Relaxed structures: C2/c Cu6Sn5(001) on P63/mmc Er(10-10)

1 cell of Cu6Sn5(001) on 2 of Er(10-10), with [110] along [1-21-3]; the film is strained by +0.8% and −1.4% in the plane and +0.4% along its normal. The learned potential PET-MAD placed the film on the substrate, for up to three pairs of terminations. DFT then relaxed up to 6 Å on each side of the interface, with the rest of the substrate held and the rest of the film rigid, and the same atoms of each slab alone.

The interface (18 Cu, 16 Er and 15 Sn atoms), relaxed in r2SCAN+rVV10:
49
Lattice="3.5685 5.5164 0 -3.5685 5.5164 0 0 0 40.32" pbc="T T F"
Er -1.796 4.136 7.319
Er 1.773 4.136 7.319
Er -0.012 1.374 8.461
Er -0.012 6.891 8.461
Er -0.006 4.136 10.436
Er -0.006 9.652 10.436
Er -1.789 6.893 11.538
Er 1.78 6.893 11.538
Er -1.78 4.052 13.646
Er 1.783 4.234 13.621
Er -0.093 6.904 14.634
Er 0.071 1.386 14.695
Er 0.048 4.205 16.635
Er -0.005 9.6 16.728
Er 1.832 6.93 17.5
Er -2.079 6.79 18.104
Sn -1.548 3.867 19.287
Cu -0.182 8.154 19.267
Cu 2.995 5.01 19.477
Sn 0.526 5.812 20
Cu -0.666 1.713 20.617
Sn 1.732 2.729 21.169
Cu -0.512 4.036 21.77
Sn -2.845 5.262 22.018
Cu 1.728 5.248 22.234
Cu -0.517 6.422 22.664
Sn 1.764 7.759 23.179
Cu -0.665 8.837 23.528
Sn 0.435 4.362 24.336
Cu 2.839 5.61 24.587
Sn -1.874 6.847 24.875
Cu -0.76 2.387 25.644
Sn 0.369 8.986 25.977
Cu -0.904 4.783 26.57
Cu -3.132 5.978 27.021
Sn 1.419 5.983 27.022
Cu -0.9 7.17 27.48
Sn 0.408 2.991 28.066
Cu -0.763 9.566 28.426
Sn -1.895 5.126 29.209
Cu 2.884 6.349 29.42
Sn 0.487 7.588 29.651
Cu -0.658 3.135 30.459
Sn 1.832 4.253 31.019
Cu -0.502 5.461 31.434
Cu 1.696 6.748 31.781
Sn 0.692 1.215 31.893
Cu -0.531 7.798 32.12
Sn -2.083 3.74 32.74

The slab of P63/mmc Er(10-10) alone (16 Er atoms), relaxed in r2SCAN+rVV10:
16
Lattice="3.5685 5.5164 0 -3.5685 5.5164 0 0 0 24" pbc="T T F"
Er -1.796 4.136 6.697
Er 1.773 4.136 6.697
Er -0.012 1.374 7.838
Er -0.012 6.891 7.838
Er -0.006 4.136 9.814
Er -0.006 9.652 9.814
Er -1.789 6.893 10.915
Er 1.78 6.893 10.915
Er -1.788 4.135 13.001
Er 1.78 4.136 13.002
Er -0.004 1.377 14.074
Er -0.004 6.894 14.074
Er -0.003 4.136 15.948
Er -0.003 9.653 15.948
Er -1.787 6.895 17.021
Er 1.781 6.895 17.021

The strained slab of C2/c Cu6Sn5(001) alone (18 Cu and 15 Sn atoms), relaxed in r2SCAN+rVV10:
33
Lattice="3.5685 5.5164 0 -3.5685 5.5164 0 0 0 26.88" pbc="T T F"
Cu -0.286 8.088 6.648
Sn -1.702 3.851 6.907
Sn 0.553 5.809 7.301
Cu 2.944 4.814 7.451
Cu -0.803 1.674 8.298
Sn 1.649 2.658 8.559
Cu -0.53 4.028 9.291
Sn -2.838 5.258 9.61
Cu 1.678 5.243 9.686
Cu -0.521 6.431 10.095
Sn 1.704 7.752 10.71
Cu -0.723 8.848 10.997
Sn 0.43 4.372 11.809
Cu 2.844 5.617 12.068
Sn -1.87 6.853 12.357
Cu -0.756 2.393 13.126
Sn 0.374 8.992 13.459
Cu -0.899 4.79 14.051
Cu -3.127 5.985 14.503
Sn 1.424 5.989 14.503
Cu -0.895 7.177 14.961
Sn 0.412 2.997 15.547
Cu -0.759 9.572 15.907
Sn -1.89 5.132 16.69
Cu 2.888 6.355 16.901
Sn 0.491 7.594 17.133
Cu -0.654 3.141 17.94
Sn 1.837 4.259 18.5
Cu -0.497 5.468 18.915
Cu 1.701 6.755 19.262
Sn 0.697 1.221 19.374
Cu -0.527 7.804 19.601
Sn -2.078 3.747 20.222

The interface (18 Cu, 16 Er and 15 Sn atoms), relaxed in r2SCAN+rVV10:
49
Lattice="3.5685 5.5164 0 -3.5685 5.5164 0 0 0 40.32" pbc="T T F"
Er -1.796 4.136 7.312
Er 1.773 4.136 7.312
Er -0.012 1.374 8.453
Er -0.012 6.891 8.453
Er -0.006 4.136 10.429
Er -0.006 9.652 10.429
Er -1.789 6.893 11.53
Er 1.78 6.893 11.53
Er -1.754 4.146 13.606
Er 1.839 4.098 13.622
Er -0.008 1.403 14.665
Er 0.038 6.833 14.688
Er 0.094 9.651 16.513
Er 0.101 4.093 16.784
Er -1.705 6.872 17.72
Er 1.713 6.854 17.867
Sn 2.236 4.031 19.272
Cu -0.107 2.741 19.39
Cu -0.248 5.189 19.716
Sn -2.604 6.152 20.602
Cu 1.924 6.323 20.634
Cu -0.283 7.533 20.624
Sn -1.6 3.311 21.436
Cu -0.487 9.808 21.86
Sn 0.61 5.32 22.576
Cu -0.509 1.075 22.948
Sn -1.643 7.805 23.123
Cu -0.543 3.362 23.943
Sn 0.593 9.942 24.284
Cu -0.703 5.755 24.84
Cu 0.637 1.433 25.292
Sn 1.62 6.954 25.292
Cu -0.699 8.142 25.751
Sn 0.579 3.94 26.34
Cu 3.013 5.028 26.674
Sn -1.684 6.096 27.446
Cu -0.53 1.808 27.729
Sn 0.634 8.582 27.986
Cu -0.53 4.099 28.794
Sn 1.908 5.162 29.104
Cu -0.319 6.493 29.678
Sn 0.931 2.126 30.137
Cu 1.881 7.696 30.08
Cu -0.304 8.892 30.539
Sn -1.575 4.753 31.351
Cu 3.028 5.715 31.482
Cu -0.52 2.559 32.284
Sn 0.59 6.906 32.361
Sn 1.739 3.769 32.753

The strained slab of C2/c Cu6Sn5(001) alone (18 Cu and 15 Sn atoms), relaxed in r2SCAN+rVV10:
33
Lattice="3.5685 5.5164 0 -3.5685 5.5164 0 0 0 26.88" pbc="T T F"
Cu -0.282 2.543 6.807
Sn 2.024 3.733 6.752
Cu -0.227 4.928 7.511
Sn -2.588 6.016 7.732
Cu 1.941 6.166 7.834
Cu -0.316 7.337 8.22
Sn -1.656 3.119 8.867
Cu -0.484 9.729 9.233
Sn 0.702 5.283 9.974
Cu -0.461 0.996 10.259
Sn -1.665 7.722 10.48
Cu -0.509 3.313 11.287
Sn 0.622 9.894 11.633
Cu -0.675 5.71 12.209
Cu 0.665 1.388 12.66
Sn 1.648 6.909 12.661
Cu -0.671 8.097 13.119
Sn 0.607 3.895 13.709
Cu 3.041 4.983 14.043
Sn -1.656 6.052 14.814
Cu -0.502 1.763 15.097
Sn 0.661 8.537 15.355
Cu -0.502 4.054 16.163
Sn 1.936 5.117 16.473
Cu -0.291 6.448 17.046
Cu 1.909 7.651 17.449
Sn 0.958 2.081 17.505
Cu -0.277 8.847 17.908
Sn -1.548 4.708 18.72
Cu 3.056 5.67 18.851
Cu -0.493 2.514 19.653
Sn 0.618 6.861 19.729
Sn 1.766 3.724 20.122

The interface (18 Cu, 16 Er and 15 Sn atoms), relaxed in r2SCAN+rVV10:
49
Lattice="3.5685 5.5164 0 -3.5685 5.5164 0 0 0 40.32" pbc="T T F"
Er -1.796 4.136 7.363
Er 1.773 4.136 7.363
Er -0.012 1.374 8.505
Er -0.012 6.891 8.505
Er -0.006 4.136 10.48
Er -0.006 9.652 10.48
Er -1.789 6.893 11.582
Er 1.78 6.893 11.582
Er -1.773 4.051 13.684
Er 1.811 4.229 13.691
Er 0.108 1.437 14.723
Er -0.062 6.839 14.694
Er 0.018 9.593 16.663
Er 0.03 4.186 16.853
Er 1.87 6.839 17.476
Er -1.876 6.849 18.015
Sn -2.016 3.704 19.331
Cu 2.727 4.783 19.396
Sn 0.336 5.844 19.903
Cu -0.767 1.608 20.462
Sn 1.688 2.689 20.841
Cu -0.646 3.932 21.605
Sn -2.98 5.197 21.928
Cu 1.597 5.126 22.041
Cu -0.638 6.356 22.442
Sn 1.636 7.656 23.009
Cu -0.804 8.736 23.328
Sn 0.31 4.268 24.15
Cu 2.711 5.513 24.415
Sn -1.993 6.752 24.692
Cu -0.879 2.292 25.461
Sn 0.25 8.89 25.794
Cu -1.023 4.688 26.386
Cu -3.251 5.883 26.837
Sn 1.3 5.888 26.838
Cu -1.019 7.075 27.296
Sn 0.26 2.873 27.886
Cu -0.873 9.463 28.216
Sn -2.019 5.054 29.03
Cu 2.758 6.249 29.257
Sn 0.352 7.475 29.517
Cu -0.851 3.041 30.278
Sn 1.553 4.13 30.639
Cu -0.66 5.44 31.283
Sn 0.635 1.236 31.74
Cu 1.588 6.614 31.662
Cu -0.577 7.851 31.993
Cu 2.933 4.724 32.698
Sn -1.898 3.542 32.761

The strained slab of C2/c Cu6Sn5(001) alone (18 Cu and 15 Sn atoms), relaxed in r2SCAN+rVV10:
33
Lattice="3.5685 5.5164 0 -3.5685 5.5164 0 0 0 26.88" pbc="T T F"
Sn -2.099 3.57 6.741
Cu 2.778 4.773 7.221
Sn 0.334 5.957 7.165
Cu -0.813 1.612 8.012
Sn -1.836 8.088 8.117
Cu -0.583 3.945 8.954
Cu 1.602 5.145 9.426
Sn -2.927 5.198 9.362
Cu -0.599 6.342 9.816
Sn 1.642 7.668 10.39
Cu -0.804 8.749 10.703
Sn 0.347 4.271 11.508
Cu 2.757 5.527 11.79
Sn -1.949 6.76 12.06
Cu -0.835 2.3 12.829
Sn 0.294 8.899 13.162
Cu -0.978 4.696 13.754
Cu -3.207 5.891 14.206
Sn 1.345 5.896 14.206
Cu -0.974 7.083 14.664
Sn 0.304 2.881 15.254
Cu -0.828 9.471 15.584
Sn -1.974 5.062 16.399
Cu 2.802 6.257 16.625
Sn 0.396 7.483 16.884
Cu -0.807 3.049 17.646
Sn 1.598 4.138 18.007
Cu -0.615 5.448 18.651
Cu 1.633 6.622 19.031
Sn 0.679 1.244 19.108
Cu -0.533 7.859 19.361
Sn -1.853 3.55 20.129
Cu 2.977 4.732 20.066
